Relaxed surfaces of Zn2SiO4 (I-42d)

Miller indices refer to the conventional cell with roughly a = 7.0 Å, c = 6.5 Å. A slab's termination, or an adsorbate's site, needn't be the most stable one. Unless it was free, the lattice is the bulk crystal's, which may come from another functional.

A (110) slab (24 O, 6 Si and 12 Zn atoms), relaxed in r2SCAN:
42
Lattice="5.9132 0 0 -2.4069 5.4011 0 0 0 28.4041" pbc="T T F"
O -1.227 5.223 6.977
O 2.074 5.376 7.08
Zn 0.421 4.908 7.594
Si 3.42 5.325 7.924
Zn 4.151 2.297 8.775
O -0.169 1.308 8.876
O 3.528 4.06 9.034
O 0.655 4.11 9.477
O 2.683 1.28 9.576
Zn 1.084 2.301 9.994
Si 0.544 5.355 10.51
Zn 3.466 4.485 10.945
O 4.318 0.179 11.38
O -0.708 5.146 11.541
O 0.552 2.41 11.916
O 3.144 2.892 12.073
Zn 4.702 1.771 12.484
Si 1.779 2.69 12.961
Zn -0.257 4.977 13.445
O 1.409 4.022 13.84
O 2.022 1.451 14.004
O 4.979 1.451 14.4
O -1.548 4.022 14.564
Zn 2.7 4.977 14.959
Si -1.177 2.69 15.443
Zn 1.745 1.771 15.92
O 0.188 2.892 16.331
O 3.508 2.41 16.488
O 2.248 5.146 16.863
O 1.361 0.179 17.024
Zn 0.51 4.485 17.459
Si 3.5 5.355 17.894
Zn 4.041 2.301 18.41
O -0.274 1.28 18.828
O 3.612 4.11 18.927
O 0.572 4.06 19.37
O 2.788 1.308 19.528
Zn 1.195 2.297 19.629
Si 0.463 5.325 20.48
Zn 3.378 4.908 20.81
O -0.882 5.376 21.324
O 1.729 5.223 21.427

A (101) slab (48 O, 12 Si and 24 Zn atoms), relaxed in r2SCAN:
84
Lattice="7.0141 0 0 0 9.5217 0 0 0 28.1706" pbc="T T F"
O 5.741 3.699 7.888
O 2.17 8.64 7.899
Zn 1.904 1.168 8.026
Zn 5.22 5.445 8.11
Zn 0.252 8.214 8.115
O 4.971 8.43 8.056
O 1.486 3.457 8.161
O 0.014 1.395 8.28
O 3.511 6.262 8.294
O 6.952 6.317 8.44
O 3.656 1.614 8.459
Si 7.005 3.062 8.625
Si 3.507 7.89 8.591
Zn 5.344 0.629 8.797
Zn 2.366 4.848 9.132
Si 3.541 2.064 10.029
Si 0.061 6.58 10.073
O 3.593 3.676 10.223
O 0.222 8.216 10.152
O 3.393 8.168 10.218
O 6.871 3.341 10.257
O 4.869 1.333 10.632
O 2.136 1.444 10.621
O 1.398 5.826 10.589
O 5.663 6.102 10.735
Zn 5.297 4.179 11.032
Zn 1.79 9.054 10.975
Zn 4.587 7.493 11.637
Zn 1.074 2.742 11.658
Zn 5.334 1.053 12.478
Zn 1.86 5.796 12.489
O 5.715 8.672 12.74
O 2.186 3.9 12.796
O 4.888 4.075 12.928
O 1.397 8.863 12.882
O 6.953 1.97 13.059
O 3.463 6.736 13.085
O 0.18 6.524 13.228
O 3.655 1.745 13.255
Si 3.545 3.352 13.525
Si 0.058 8.134 13.486
Zn 2.451 0.457 14.1
Zn 5.958 5.246 14.07
Si 0.038 2.35 14.645
Si 3.565 7.091 14.684
O 0.148 3.957 14.916
O 3.687 8.7 14.943
O 3.446 3.733 15.111
O 6.97 8.488 15.086
O 1.381 1.628 15.243
O 4.904 6.361 15.288
O 5.693 1.803 15.375
O 2.208 6.552 15.43
Zn 1.827 4.649 15.693
Zn 5.367 9.428 15.682
Zn 4.581 2.96 16.512
Zn 1.08 7.731 16.534
Zn 1.79 1.523 17.139
Zn 5.297 6.171 17.195
O 2.156 9.122 17.436
O 1.362 4.369 17.539
O 5.643 4.258 17.55
O 4.905 9.398 17.582
O 0.086 2.026 17.948
O 3.364 2.361 17.914
O 3.729 7.008 18.018
O 6.9 7.056 17.952
Si 0.034 3.638 18.141
Si 3.568 8.644 18.097
Zn 5.873 0.855 19.038
Zn 1.837 5.073 19.374
Si 3.498 2.64 19.546
Si 0 7.334 19.579
O 0.149 4.089 19.711
O 3.445 8.907 19.731
O 3.521 4.308 19.891
O 0.004 8.962 19.877
O 4.993 2.246 20.01
Zn 1.713 0.257 20.06
Zn 5.411 4.534 20.145
O 1.464 6.794 20.114
Zn 3.76 7.01 20.055
O 2.234 2.003 20.283
O 5.677 6.585 20.272
